Relaxed structures from a DFT study of Li on Zn's site next to a vacancy of O in InGaZnO4 (P2/m)

They can include metastable forms and reference structures, such as a clean host or a free molecule. Learned potentials proposed many of the starting structures, and made any amorphous part.

A periodic cell (Ga24In24LiO95Zn23, charge +1), relaxed in HSE06:
167
Lattice="-9.4983 3.2922 -8.6329 -2.0037 -9.8765 8.6329 -7.7547 6.5843 8.6329" pbc="T T T"
O -11.437 4.899 -5.458
O -8.629 3.291 -5.319
In -7.637 1.653 -4.33
In -10.49 -0.008 -4.219
In -10.489 3.312 -4.232
O -6.68 0.021 -3.313
O -12.403 3.315 -3.265
O -9.55 -1.662 -3.169
O -9.535 1.656 -3.145
Zn -12.444 -0.01 -1.275
Zn -6.681 0.018 -1.32
Ga -3.773 1.652 -1.26
Zn -12.437 3.312 -1.275
Zn -6.698 3.324 -1.324
Zn -12.423 6.586 -1.325
Ga -9.546 -1.662 -1.218
Ga -9.538 1.661 -1.197
Ga -9.541 4.96 -1.218
Ga -15.319 8.26 -1.249
O -10.47 -3.312 -1.075
O -4.698 0.015 -1.069
O -10.447 0.002 -1.032
O -10.447 3.317 -1.023
O -7.696 -1.638 -0.927
O -13.469 1.656 -0.927
O -7.687 1.679 -0.876
O -13.463 4.965 -0.881
O -3.654 -1.628 0.814
O -9.551 -4.955 0.918
O -9.535 -1.663 0.915
O -3.805 1.648 0.947
O -9.541 1.65 0.946
O -15.317 4.949 0.933
O -6.77 -3.292 1.033
O -1.063 -0.067 1.02
O -12.548 -0.008 1.024
O -6.764 -0.001 1.039
O -9.554 4.943 0.998
O -15.288 8.237 0.952
O -12.539 -3.311 1.053
O -12.537 3.293 1.059
O -12.497 6.591 1.127
Ga -7.705 -4.93 1.222
Ga -13.449 -1.667 1.225
Ga -7.684 -1.644 1.221
Ga -13.454 1.645 1.229
O -6.817 3.339 1.166
Ga -13.462 4.95 1.238
Zn -10.576 -6.591 1.311
Zn -10.565 -3.309 1.295
Zn -4.781 -3.251 1.286
Zn -10.56 -0.01 1.299
Zn -4.782 -0.015 1.304
Ga -7.687 1.649 1.254
Zn -16.32 6.602 1.322
Zn -10.56 3.29 1.378
Ga -1.928 -1.638 1.474
O -7.716 -4.921 3.176
O -13.44 -1.657 3.178
O -7.694 -1.644 3.172
O -13.458 1.624 3.177
O -7.69 1.617 3.195
O -13.485 4.948 3.174
O -13.435 8.243 3.202
O -10.599 -3.303 3.287
O -4.834 -3.23 3.293
O -1.952 -1.65 3.317
O -10.61 -0.023 3.288
O -4.833 -0.029 3.306
O -16.371 3.281 3.327
O -4.851 3.294 3.328
O -16.394 6.59 3.314
O -10.609 3.267 3.367
O -7.801 5.011 3.392
O -10.443 6.523 3.552
In -6.788 -6.543 4.335
In -9.636 -4.935 4.297
In -3.886 -4.88 4.312
In -12.5 -3.314 4.264
In -6.754 -3.28 4.287
In -15.335 -1.67 4.329
In -9.618 -1.665 4.271
In -12.502 -0.012 4.301
In -6.747 -0.006 4.318
In -15.361 1.644 4.332
In -9.63 1.587 4.307
In -3.867 1.635 4.296
In -12.551 3.261 4.278
In -6.743 3.27 4.335
In -15.387 4.943 4.311
In -12.527 6.596 4.324
In -3.897 -1.631 4.414
In -9.722 4.795 4.608
O -8.679 -6.569 5.323
O -2.942 -6.592 5.291
O -14.373 -3.315 5.32
O -8.656 -3.291 5.312
O -8.66 -0.053 5.327
O -14.384 -0.014 5.34
O -8.606 3.147 5.336
O -14.426 3.284 5.32
O -5.788 -8.191 5.409
O -5.817 -4.9 5.447
O -2.911 -3.294 5.368
O -11.546 -1.662 5.408
O -17.318 1.6 5.416
O -11.758 4.907 5.393
O -11.541 -4.911 5.464
O -5.828 -1.648 5.467
O -11.564 1.615 5.453
O -5.78 1.628 5.452
O -9.671 5.056 6.985
Zn -2.962 -6.634 7.3
Zn -8.71 -3.289 7.281
Ga -11.561 -1.657 7.302
Zn -14.453 -0.006 7.329
Zn -8.712 -0.009 7.308
Zn -14.428 3.296 7.308
Zn -8.706 3.349 7.337
Ga -11.511 4.968 7.331
Ga -5.812 -4.94 7.396
Ga -5.823 -1.633 7.415
Ga -17.333 1.604 7.385
Ga -11.543 1.65 7.392
Ga -5.814 1.661 7.401
O -18.26 -0.01 7.538
O -6.729 -6.588 7.58
O -12.448 -3.268 7.636
O -6.744 -3.288 7.632
O -12.439 -0.03 7.638
O -6.74 0.014 7.605
O -12.436 3.308 7.599
O -6.713 3.314 7.586
O -3.959 -8.259 7.71
O -3.965 -4.962 7.7
O -15.47 -1.668 7.712
O -9.696 1.646 7.733
O -15.476 1.652 7.687
Li -8.712 6.557 7.684
O -9.71 -4.913 7.758
O -9.757 -1.664 7.785
O -5.793 -4.956 9.548
O -5.799 -1.627 9.554
O -14.559 0.006 9.649
O -11.543 1.67 9.562
O -8.829 3.362 9.604
Ga -3.958 -8.255 9.825
O -8.808 -3.296 9.836
O -11.572 -1.653 9.827
O -8.825 -0.018 9.753
Zn -6.795 -3.297 9.903
Ga -9.734 -1.657 9.908
Ga -15.449 -1.646 9.877
Zn -12.583 0.031 9.899
Ga -9.708 1.66 9.878
Zn -6.821 -6.586 9.964
Ga -9.74 -4.919 9.978
Zn -6.829 0.008 9.971
Zn -12.548 -3.316 10.082
O -9.698 1.677 11.833
O -6.745 -3.306 11.901
O -12.675 0.126 11.906
O -9.731 -1.716 11.96
In -8.602 -3.309 12.833
In -11.715 -1.494 12.791
In -8.759 0.003 12.98
O -7.793 -4.92 14.052

A periodic cell (Ga24In24LiO95Zn23, charge -1), relaxed in HSE06:
167
Lattice="-9.4983 3.2922 -8.6329 -2.0037 -9.8765 8.6329 -7.7547 6.5843 8.6329" pbc="T T T"
O -11.449 4.939 -5.441
O -8.58 3.334 -5.297
In -10.508 0.006 -4.312
In -7.624 1.663 -4.313
In -10.493 3.302 -4.316
O -6.65 0.008 -3.31
O -12.4 3.289 -3.313
O -9.559 -1.643 -3.197
O -9.556 1.653 -3.195
Zn -12.448 0.003 -1.32
Zn -6.692 0.019 -1.318
Zn -12.445 3.288 -1.325
Zn -6.698 3.337 -1.313
Zn -12.44 6.577 -1.322
Ga -15.31 8.23 -1.26
Ga -9.558 -1.642 -1.246
Ga -9.557 1.653 -1.246
Ga -3.8 1.652 -1.249
Ga -9.532 4.946 -1.237
O -10.468 -3.292 -1.059
O -10.467 0.007 -1.06
O -4.703 -0.001 -1.05
O -10.465 3.296 -1.037
O -7.712 -1.637 -0.948
O -13.468 1.646 -0.915
O -7.717 1.666 -0.936
O -13.467 4.933 -0.93
O -9.546 -4.937 0.903
O -3.798 -1.659 0.937
O -9.543 -1.648 0.902
O -9.546 1.634 0.937
O -3.784 1.641 0.93
O -15.294 4.949 0.941
O -15.3 8.241 0.936
O -12.542 -3.294 1.037
O -6.795 -3.293 1.004
O -6.781 0.014 1.006
O -9.558 4.934 0.954
O -12.551 6.581 1.044
O -12.53 -0.001 1.055
O -1.035 -0.002 1.052
O -12.545 3.293 1.052
O -6.786 3.289 1.054
Ga -7.699 -4.947 1.223
Ga -13.45 -1.646 1.242
Ga -7.696 -1.638 1.224
Ga -1.954 -1.645 1.248
Ga -13.45 1.643 1.247
Ga -7.7 1.651 1.236
Zn -10.556 -6.572 1.35
Zn -10.559 -3.292 1.318
Zn -4.807 -0.001 1.318
Zn -10.563 3.286 1.323
Ga -13.455 4.936 1.251
Zn -16.314 6.592 1.327
Zn -4.833 -3.291 1.376
Zn -10.552 -0.014 1.359
O -7.682 -1.602 3.15
O -7.687 -4.978 3.151
O -13.448 -1.649 3.192
O -1.957 -1.641 3.193
O -13.441 1.638 3.198
O -7.701 1.646 3.186
O -13.453 4.936 3.199
O -7.705 4.931 3.18
O -13.453 8.226 3.188
O -10.616 -3.293 3.302
O -10.574 -0.049 3.343
O -4.847 0.008 3.305
O -16.353 3.298 3.316
O -10.606 3.273 3.315
O -4.848 3.289 3.309
O -16.358 6.597 3.318
O -10.612 6.582 3.313
O -4.93 -3.286 3.355
In -6.75 -6.584 4.306
In -3.906 -4.926 4.318
In -12.501 -3.293 4.32
In -3.901 -1.65 4.319
In -15.377 -1.646 4.311
In -12.486 -0.016 4.322
In -6.749 0.003 4.308
In -15.377 1.644 4.317
In -9.624 1.627 4.32
In -3.875 1.645 4.318
In -12.502 3.285 4.324
In -6.755 3.294 4.302
In -15.383 4.943 4.322
In -9.625 4.931 4.298
In -12.505 6.584 4.321
In -9.581 -4.882 4.369
In -6.874 -3.289 4.424
In -9.573 -1.71 4.383
O -8.64 -6.581 5.331
O -2.911 -6.576 5.315
O -14.403 -3.293 5.321
O -2.912 -3.287 5.322
O -14.395 -0.006 5.321
O -8.636 0.001 5.337
O -14.405 3.292 5.322
O -8.654 3.288 5.319
O -5.803 -8.23 5.439
O -17.313 1.645 5.431
O -11.55 1.637 5.443
O -5.806 1.651 5.44
O -11.551 4.935 5.438
O -5.812 -4.954 5.453
O -11.552 -4.931 5.451
O -11.547 -1.662 5.454
O -5.806 -1.622 5.455
Zn -2.953 -6.578 7.302
Zn -14.44 -0.013 7.312
Zn -8.702 -0.035 7.325
Zn -14.445 3.291 7.318
Zn -8.699 3.286 7.307
Zn -8.695 6.582 7.295
Ga -5.825 -4.916 7.397
Ga -11.53 -1.657 7.4
Ga -5.824 -1.663 7.399
Ga -17.313 1.643 7.378
Ga -11.555 1.643 7.392
Ga -5.81 1.642 7.386
Ga -11.556 4.933 7.385
O -6.713 -6.584 7.607
O -12.47 -3.294 7.604
O -6.73 -3.289 7.577
O -18.222 -0.005 7.576
O -12.457 -0.004 7.593
O -6.715 0.002 7.614
O -12.462 3.29 7.569
O -6.718 3.292 7.591
O -3.96 -8.234 7.698
O -9.716 -4.919 7.729
O -3.97 -4.934 7.711
Li -8.694 -3.288 7.678
O -15.477 -1.658 7.693
O -9.711 -1.656 7.734
O -15.468 1.637 7.685
O -9.715 1.642 7.713
O -9.715 4.939 7.707
O -5.793 -4.937 9.578
O -11.559 -1.648 9.583
O -5.793 -1.643 9.584
O -14.543 -0.015 9.641
O -11.557 1.662 9.573
O -8.791 -3.29 9.719
O -8.795 0.014 9.698
O -8.795 3.297 9.68
Ga -9.707 -4.934 9.837
Ga -9.706 -1.645 9.84
Ga -3.949 -8.232 9.878
Zn -6.811 -6.587 9.949
Zn -6.819 -3.291 9.938
Ga -15.461 -1.649 9.874
Zn -12.566 0.002 9.948
Ga -9.711 1.652 9.879
Zn -12.572 -3.293 9.953
Zn -6.815 0.005 9.955
O -9.709 -1.636 11.815
O -9.721 1.661 11.827
O -6.847 -3.291 11.943
O -12.608 0 11.937
In -8.76 -3.291 12.916
In -11.63 -1.644 12.935
In -8.766 0.004 12.938
O -10.657 -3.295 13.94
O -7.813 -4.938 14.062

A periodic cell (Ga24In24LiO95Zn23, charge +1), relaxed in DD-r2SCAN (24.7% exact exchange):
167
Lattice="-9.4467 3.2725 -8.5453 -1.9887 -9.8174 8.5453 -7.7065 6.545 8.5453" pbc="T T T"
O -11.373 4.868 -5.412
O -8.584 3.271 -5.278
In -7.597 1.642 -4.297
In -10.432 -0.009 -4.182
In -10.432 3.291 -4.194
O -6.646 0.02 -3.286
O -12.334 3.295 -3.234
O -9.496 -1.654 -3.143
O -9.481 1.645 -3.118
Zn -12.372 -0.013 -1.261
Zn -6.644 0.017 -1.31
Zn -12.365 3.289 -1.26
Zn -6.66 3.303 -1.308
Zn -12.352 6.544 -1.308
Ga -9.493 -1.653 -1.209
Ga -9.486 1.649 -1.187
Ga -3.755 1.64 -1.248
Ga -9.49 4.927 -1.201
Ga -15.235 8.207 -1.238
O -10.411 -3.292 -1.069
O -4.675 0.014 -1.061
O -10.388 0 -1.028
O -10.389 3.293 -1.014
O -7.655 -1.629 -0.926
O -13.395 1.643 -0.928
O -7.645 1.667 -0.874
O -13.389 4.932 -0.879
O -3.629 -1.619 0.792
O -9.496 -4.927 0.9
O -9.48 -1.655 0.901
O -9.485 1.636 0.932
O -3.779 1.636 0.928
O -15.229 4.917 0.918
O -15.201 8.187 0.933
O -12.468 -3.294 1.029
O -6.732 -3.274 1.011
O -1.059 -0.067 1.001
O -12.476 -0.011 1.004
O -6.725 -0.003 1.019
O -12.467 3.27 1.04
O -9.5 4.91 0.979
O -6.779 3.316 1.144
O -12.428 6.55 1.104
Ga -7.662 -4.901 1.196
Ga -13.371 -1.66 1.203
Ga -7.639 -1.636 1.196
Ga -13.376 1.631 1.206
Ga -7.641 1.636 1.229
Ga -13.384 4.918 1.213
Zn -10.52 -6.552 1.28
Zn -10.507 -3.291 1.268
Zn -4.755 -3.23 1.258
Zn -10.502 -0.013 1.274
Zn -4.756 -0.018 1.274
Zn -16.229 6.56 1.291
Ga -1.915 -1.629 1.446
Zn -10.502 3.266 1.35
O -7.672 -4.893 3.133
O -13.362 -1.651 3.138
O -7.65 -1.637 3.13
O -13.38 1.61 3.137
O -13.407 4.916 3.131
O -10.54 -3.286 3.244
O -4.806 -3.21 3.248
O -10.55 -0.026 3.246
O -7.645 1.604 3.153
O -13.358 8.193 3.157
O -1.942 -1.642 3.276
O -4.804 -0.033 3.26
O -10.545 3.249 3.324
O -16.277 3.258 3.282
O -4.823 3.272 3.282
O -7.761 4.978 3.348
O -16.302 6.549 3.267
O -10.383 6.481 3.503
In -9.581 -4.908 4.246
In -12.427 -3.296 4.22
In -6.715 -3.262 4.235
In -9.564 -1.658 4.223
In -3.844 1.623 4.244
In -12.477 3.239 4.227
In -6.751 -6.506 4.283
In -3.864 -4.853 4.258
In -15.247 -1.663 4.279
In -12.43 -0.016 4.255
In -6.708 -0.009 4.267
In -15.273 1.631 4.282
In -9.574 1.574 4.256
In -6.704 3.247 4.282
In -15.298 4.912 4.258
In -12.456 6.554 4.27
In -3.873 -1.623 4.367
In -9.663 4.766 4.56
O -2.924 -6.552 5.231
O -5.758 -8.144 5.349
O -8.63 -6.532 5.266
O -14.29 -3.298 5.265
O -8.605 -3.275 5.256
O -2.894 -3.277 5.31
O -8.609 -0.056 5.27
O -14.301 -0.016 5.284
O -8.554 3.121 5.28
O -14.342 3.264 5.262
O -11.694 4.877 5.335
O -11.473 -4.883 5.409
O -5.783 -4.873 5.386
O -11.479 -1.655 5.357
O -5.795 -1.642 5.408
O -17.22 1.589 5.355
O -11.496 1.605 5.393
O -5.746 1.614 5.392
O -9.614 5.025 6.902
Zn -2.941 -6.593 7.225
Zn -8.657 -3.272 7.211
Ga -11.495 -1.65 7.241
Zn -8.659 -0.013 7.236
Zn -14.341 3.276 7.234
Ga -5.779 -4.913 7.319
Ga -5.79 -1.626 7.338
Zn -14.367 -0.007 7.256
Ga -17.234 1.595 7.306
Ga -11.477 1.639 7.316
Ga -5.781 1.647 7.323
Zn -8.652 3.326 7.263
Ga -11.446 4.938 7.253
O -6.689 -6.551 7.501
O -6.704 -3.271 7.55
O -18.154 -0.012 7.455
O -6.7 0.01 7.526
O -12.362 3.287 7.517
O -6.672 3.29 7.505
O -3.934 -8.212 7.615
O -3.943 -4.934 7.612
O -12.377 -3.252 7.558
O -15.382 -1.66 7.626
O -12.366 -0.029 7.555
O -15.388 1.642 7.598
O -9.641 1.634 7.647
Li -8.658 6.52 7.589
O -9.654 -4.885 7.678
O -9.697 -1.658 7.702
O -5.755 -4.928 9.446
O -5.762 -1.621 9.452
O -14.475 0.005 9.539
O -11.473 1.66 9.461
O -8.777 3.342 9.492
O -8.773 -0.019 9.645
Ga -3.929 -8.209 9.715
O -8.755 -3.279 9.729
O -11.503 -1.645 9.704
Zn -6.781 -6.55 9.846
Zn -6.756 -3.28 9.791
Ga -15.357 -1.637 9.761
Ga -9.673 -1.65 9.799
Zn -12.51 0.03 9.786
Ga -9.647 1.649 9.764
Ga -9.681 -4.892 9.866
Zn -6.789 0.005 9.853
Zn -12.475 -3.298 9.967
O -9.637 1.668 11.702
O -6.704 -3.289 11.772
O -9.675 -1.707 11.826
O -12.599 0.121 11.774
In -8.553 -3.292 12.696
In -11.645 -1.489 12.661
In -8.705 0.003 12.838
O -7.746 -4.894 13.905

A periodic cell (Ga24In24LiO95Zn23, charge -1), relaxed in DD-r2SCAN (24.7% exact exchange):
167
Lattice="-9.4467 3.2725 -8.5453 -1.9887 -9.8174 8.5453 -7.7065 6.545 8.5453" pbc="T T T"
O -11.384 4.91 -5.387
O -8.528 3.321 -5.241
In -10.449 0.007 -4.266
In -7.581 1.656 -4.268
In -10.432 3.283 -4.27
O -6.612 0.009 -3.272
O -12.328 3.269 -3.273
O -9.504 -1.632 -3.16
O -9.501 1.644 -3.157
Zn -12.374 0.003 -1.295
Zn -6.651 0.018 -1.296
Zn -12.371 3.268 -1.3
Zn -6.656 3.315 -1.288
Zn -12.366 6.539 -1.297
Ga -9.504 -1.632 -1.226
Ga -9.503 1.642 -1.224
Ga -3.779 1.641 -1.227
Ga -9.479 4.916 -1.214
Ga -15.223 8.183 -1.237
O -10.407 -3.272 -1.044
O -10.406 0.006 -1.044
O -4.675 -0.002 -1.032
O -10.404 3.276 -1.019
O -7.668 -1.627 -0.939
O -13.39 1.636 -0.904
O -7.673 1.655 -0.924
O -13.389 4.904 -0.918
O -9.486 -4.905 0.897
O -3.775 -1.65 0.932
O -9.484 -1.639 0.895
O -9.488 1.622 0.931
O -3.759 1.63 0.924
O -15.203 4.92 0.936
O -9.498 4.904 0.948
O -15.209 8.193 0.93
O -12.468 -3.275 1.024
O -6.757 -3.273 0.992
O -12.455 -0.002 1.044
O -6.741 0.013 0.996
O -1.027 -0.002 1.041
O -12.47 3.273 1.041
O -6.746 3.269 1.042
O -12.477 6.542 1.033
Ga -7.652 -4.916 1.21
Ga -13.368 -1.637 1.226
Ga -7.648 -1.628 1.211
Ga -1.94 -1.635 1.232
Ga -13.368 1.633 1.232
Ga -7.653 1.641 1.221
Ga -13.374 4.907 1.235
Zn -10.494 -6.53 1.333
Zn -10.497 -3.272 1.302
Zn -10.49 -0.016 1.343
Zn -4.78 -0.002 1.3
Zn -10.502 3.265 1.304
Zn -16.221 6.554 1.308
Zn -4.808 -3.271 1.36
O -7.639 -4.948 3.12
O -7.633 -1.592 3.119
O -7.658 4.9 3.149
O -13.368 -1.64 3.158
O -1.944 -1.631 3.161
O -13.358 1.627 3.165
O -7.653 1.636 3.153
O -13.372 4.906 3.166
O -13.372 8.177 3.155
O -10.556 -3.274 3.268
O -4.907 -3.266 3.324
O -10.507 -0.057 3.311
O -4.817 0.008 3.271
O -16.257 3.279 3.282
O -10.541 3.252 3.281
O -4.819 3.269 3.276
O -10.548 6.541 3.278
O -16.261 6.559 3.283
In -6.709 -6.545 4.265
In -3.883 -4.895 4.277
In -9.52 -4.844 4.339
In -12.427 -3.274 4.278
In -15.286 -1.636 4.269
In -3.878 -1.641 4.278
In -12.409 -0.017 4.28
In -6.707 0.003 4.267
In -15.285 1.634 4.275
In -9.565 1.614 4.279
In -3.85 1.635 4.278
In -12.427 3.265 4.283
In -6.714 3.274 4.263
In -15.291 4.915 4.281
In -9.567 4.901 4.258
In -12.43 6.545 4.279
In -6.841 -3.269 4.394
In -9.51 -1.709 4.354
O -8.586 -6.542 5.284
O -2.893 -6.536 5.267
O -14.317 -3.273 5.274
O -2.893 -3.267 5.274
O -14.307 -0.006 5.272
O -8.582 0.001 5.291
O -14.318 3.272 5.273
O -8.601 3.266 5.272
O -5.766 -8.181 5.389
O -11.485 -4.901 5.402
O -5.777 -4.925 5.405
O -11.48 -1.653 5.406
O -5.771 -1.611 5.408
O -17.21 1.635 5.38
O -11.481 1.626 5.394
O -5.769 1.641 5.392
O -11.481 4.906 5.388
Zn -2.93 -6.539 7.24
Zn -14.351 -0.013 7.247
Zn -8.644 3.266 7.244
Zn -8.639 6.542 7.232
Ga -5.789 -4.889 7.332
Ga -5.788 -1.651 7.334
Ga -11.462 -1.648 7.335
Zn -8.645 -0.032 7.263
Ga -17.21 1.634 7.311
Ga -11.487 1.633 7.326
Ga -5.774 1.634 7.321
Zn -14.357 3.272 7.253
Ga -11.488 4.902 7.32
O -6.67 -6.546 7.537
O -12.395 -3.274 7.535
O -6.685 -3.269 7.51
O -18.113 -0.003 7.507
O -12.381 -0.005 7.524
O -6.672 0.004 7.545
O -12.386 3.27 7.499
O -6.675 3.274 7.521
O -3.934 -8.186 7.622
O -9.657 -4.89 7.65
O -3.944 -4.904 7.635
Li -8.64 -3.269 7.586
O -15.385 -1.647 7.618
O -15.376 1.627 7.606
O -9.657 1.632 7.638
O -9.657 4.909 7.632
O -9.651 -1.646 7.654
O -5.753 -4.909 9.484
O -11.485 -1.638 9.489
O -5.753 -1.633 9.491
O -14.455 -0.014 9.544
O -11.485 1.654 9.48
O -8.736 -3.27 9.625
O -8.74 0.014 9.599
O -8.74 3.277 9.581
Ga -9.642 -4.904 9.736
Ga -9.642 -1.636 9.739
Ga -3.919 -8.183 9.774
Zn -6.769 -6.549 9.844
Zn -12.496 -3.274 9.847
Zn -6.777 -3.271 9.829
Ga -15.366 -1.639 9.77
Zn -12.491 0.002 9.842
Zn -6.773 0.006 9.849
Ga -9.65 1.642 9.776
O -9.648 -1.625 11.696
O -9.66 1.652 11.707
O -6.801 -3.271 11.819
O -12.53 0 11.815
In -8.703 -3.271 12.786
In -11.556 -1.635 12.807
In -8.71 0.005 12.81
O -10.588 -3.276 13.805
O -7.762 -4.908 13.925

A periodic cell (Ga24In24LiO95Zn23, charge +1), relaxed in r2SCAN:
167
Lattice="-9.5138 3.2959 -8.5977 -2.0024 -9.8877 8.5977 -7.7605 6.5918 8.5977" pbc="T T T"
O -11.453 4.905 -5.445
O -8.646 3.293 -5.316
In -7.651 1.653 -4.322
In -10.506 -0.009 -4.205
In -10.506 3.315 -4.218
O -6.692 0.019 -3.3
O -9.562 -1.668 -3.16
O -12.423 3.319 -3.246
O -9.547 1.656 -3.133
Zn -12.46 -0.013 -1.265
Zn -6.691 0.016 -1.315
Zn -12.453 3.313 -1.263
Zn -6.708 3.327 -1.315
Zn -12.44 6.591 -1.316
Ga -9.562 -1.667 -1.214
Ga -9.554 1.659 -1.189
Ga -3.784 1.652 -1.243
Ga -9.559 4.96 -1.204
Ga -15.344 8.268 -1.243
O -10.489 -3.316 -1.068
O -4.713 0.012 -1.057
O -10.467 -0.002 -1.031
O -10.468 3.315 -1.014
O -7.707 -1.64 -0.931
O -13.487 1.655 -0.931
O -7.695 1.679 -0.878
O -13.481 4.969 -0.882
O -3.653 -1.631 0.799
O -9.568 -4.964 0.905
O -9.55 -1.668 0.905
O -9.555 1.646 0.937
O -3.806 1.648 0.929
O -15.339 4.955 0.92
O -15.313 8.249 0.934
O -12.551 -3.319 1.029
O -6.774 -3.297 1.012
O -1.062 -0.068 1.002
O -12.558 -0.012 1.004
O -6.767 -0.004 1.021
O -12.549 3.293 1.041
O -9.571 4.947 0.982
O -6.821 3.34 1.147
O -12.508 6.597 1.109
Ga -7.715 -4.937 1.197
Ga -13.464 -1.672 1.212
Ga -7.692 -1.648 1.202
Ga -13.469 1.642 1.212
Ga -7.694 1.648 1.233
Ga -13.478 4.954 1.216
Zn -10.595 -6.599 1.288
Zn -10.58 -3.314 1.277
Zn -4.788 -3.252 1.261
Zn -10.576 -0.015 1.283
Zn -4.789 -0.021 1.278
Zn -16.344 6.609 1.295
Zn -10.575 3.29 1.354
Ga -1.926 -1.639 1.455
O -7.725 -4.93 3.146
O -7.707 -1.648 3.147
O -13.502 4.95 3.146
O -13.454 -1.662 3.159
O -13.474 1.618 3.155
O -7.699 1.616 3.168
O -13.456 8.253 3.171
O -10.615 -3.307 3.261
O -4.839 -3.234 3.259
O -1.955 -1.654 3.298
O -10.627 -0.028 3.263
O -4.837 -0.034 3.273
O -16.39 3.281 3.292
O -10.618 3.276 3.336
O -4.857 3.294 3.293
O -16.417 6.596 3.28
O -7.818 5.01 3.361
O -10.457 6.534 3.508
In -12.564 3.262 4.25
In -6.797 -6.554 4.305
In -9.648 -4.944 4.269
In -3.891 -4.89 4.28
In -12.512 -3.316 4.26
In -6.762 -3.286 4.258
In -15.357 -1.674 4.303
In -9.634 -1.669 4.261
In -12.516 -0.018 4.294
In -6.755 -0.009 4.291
In -15.381 1.643 4.306
In -9.642 1.588 4.279
In -3.872 1.634 4.27
In -6.752 3.271 4.306
In -15.407 4.946 4.284
In -12.545 6.601 4.288
In -3.901 -1.635 4.394
In -9.728 4.805 4.586
O -8.69 -6.579 5.304
O -2.939 -6.593 5.279
O -14.396 -3.321 5.303
O -8.662 -3.303 5.292
O -2.916 -3.303 5.349
O -8.668 -0.052 5.307
O -14.407 -0.015 5.323
O -8.614 3.143 5.32
O -14.442 3.287 5.3
O -5.806 -8.206 5.392
O -11.55 -4.922 5.446
O -5.821 -4.912 5.419
O -11.558 -1.666 5.41
O -5.837 -1.654 5.443
O -17.346 1.603 5.386
O -11.575 1.623 5.429
O -5.786 1.626 5.428
O -11.775 4.915 5.367
O -9.678 5.064 6.95
Zn -2.962 -6.638 7.282
Zn -8.715 -3.298 7.253
Ga -11.575 -1.662 7.323
Zn -14.468 -0.007 7.303
Zn -8.719 -0.011 7.28
Zn -14.442 3.299 7.281
Zn -8.717 3.354 7.31
Ga -11.524 4.974 7.299
Ga -5.819 -4.949 7.365
Ga -5.832 -1.637 7.387
Ga -17.358 1.606 7.352
Ga -11.559 1.653 7.364
Ga -5.824 1.661 7.372
O -18.29 -0.011 7.498
O -6.743 -6.596 7.556
O -12.474 -3.284 7.602
O -6.755 -3.297 7.602
O -12.462 -0.021 7.602
O -6.752 0.012 7.579
O -15.496 1.655 7.647
O -12.454 3.314 7.571
O -6.726 3.316 7.556
Li -8.717 6.567 7.632
O -3.958 -8.273 7.656
O -3.968 -4.969 7.663
O -9.718 -4.92 7.73
O -15.487 -1.673 7.676
O -9.746 -1.671 7.742
O -9.705 1.646 7.699
O -5.797 -4.964 9.506
O -5.805 -1.633 9.509
O -11.557 1.67 9.52
O -8.834 3.369 9.544
O -14.569 0.005 9.593
O -11.585 -1.66 9.688
O -8.83 -0.019 9.703
Ga -3.954 -8.268 9.779
O -8.811 -3.302 9.789
Zn -6.802 -3.304 9.849
Ga -15.465 -1.649 9.815
Zn -12.595 0.028 9.847
Ga -9.714 1.661 9.819
Zn -6.829 -6.596 9.902
Ga -9.748 -4.927 9.916
Ga -9.739 -1.662 9.85
Zn -6.836 0.006 9.907
Zn -12.561 -3.318 10.024
O -6.754 -3.312 11.838
O -12.678 0.105 11.841
O -9.704 1.682 11.77
O -9.758 -1.715 11.886
In -8.62 -3.314 12.772
In -11.727 -1.507 12.779
In -8.768 0.003 12.909
O -7.801 -4.93 13.992
